Relaxed point defects in Mg3N2 (Ia-3)

Each is one defect in a periodic cell, named by the atoms that it adds and removes. Nearby atoms may have rearranged, and its site needn't be the most stable one. Unless it was free, the lattice is the bulk crystal's, which may come from another functional.

One interstitial He atom (HeMg48N32), relaxed in r2SCAN with the lattice free:
81
Lattice="-9.942 -0.0069 -0.0069 -0.0069 -9.942 0.0069 0.0069 -0.0069 9.942" pbc="T T T"
N -2.483 -7.774 0.007
N -9.932 -0.01 -0.006
Mg -6.355 -8.634 0.969
Mg -3.589 -6.294 0.962
Mg -8.555 -3.662 0.962
Mg -1.377 -1.318 0.97
Mg -0.974 -8.562 1.323
Mg -8.963 -6.36 1.306
Mg -3.995 -3.596 1.305
Mg -5.941 -1.39 1.305
Mg -3.655 -8.974 1.382
Mg -6.283 -5.95 1.371
Mg -1.311 -3.998 1.377
Mg -8.622 -0.981 1.372
N -4.974 -7.463 2.172
N -9.937 -2.493 2.168
N -7.759 -4.977 2.475
N -2.79 -4.974 2.473
N -7.146 -0.008 2.474
N -2.173 -0.004 2.482
N -9.937 -7.464 2.783
N -4.968 -2.492 2.78
Mg -8.629 -8.978 3.584
Mg -5.948 -8.568 3.649
Mg -3.996 -6.358 3.639
Mg -1.315 -5.946 3.58
Mg -6.283 -4.005 3.577
Mg -8.964 -3.595 3.644
Mg -3.652 -0.981 3.578
Mg -0.967 -1.382 3.651
Mg -1.381 -8.626 4
Mg -8.556 -6.293 3.986
Mg -3.585 -3.66 3.985
Mg -6.35 -1.323 3.986
N -9.944 -9.95 4.966
N -7.461 -7.772 4.963
N -2.486 -7.147 4.955
N -9.935 -4.973 4.954
N -4.973 -4.975 4.954
N -7.452 -2.799 4.959
N -2.481 -2.183 4.959
N -4.972 -0.013 4.956
Mg -3.615 -8.641 5.909
Mg -6.354 -6.297 5.935
Mg -1.376 -3.651 5.937
Mg -8.556 -1.323 5.931
Mg -6.294 -8.978 6.347
Mg -8.971 -8.571 6.283
Mg -0.939 -6.33 6.275
Mg -3.659 -5.921 6.318
Mg -8.62 -4.003 6.341
Mg -5.94 -3.596 6.274
Mg -3.992 -1.394 6.279
Mg -1.312 -0.974 6.345
N -4.978 -7.469 7.135
N -9.934 -2.491 7.137
N -7.143 -4.978 7.445
N -2.164 -4.967 7.447
N -7.755 -0.015 7.445
He -2.481 -7.464 7.452
N -2.792 -0.018 7.45
N -9.927 -7.466 7.762
N -4.964 -2.501 7.754
Mg -6.278 -0.989 8.549
Mg -1.304 -9.006 8.586
Mg -4.024 -8.597 8.629
Mg -5.933 -6.363 8.614
Mg -8.611 -5.956 8.55
Mg -3.644 -4.012 8.552
Mg -0.964 -3.591 8.618
Mg -8.957 -1.396 8.616
Mg -8.551 -8.637 8.962
Mg -1.348 -6.286 8.995
Mg -6.342 -3.669 8.959
Mg -3.58 -1.334 8.96
N -7.444 -7.162 9.934
N -9.925 -4.979 9.934
N -4.961 -4.984 9.932
N -2.475 -2.802 9.938
N -7.446 -2.193 9.931
N -4.963 -0.02 9.936
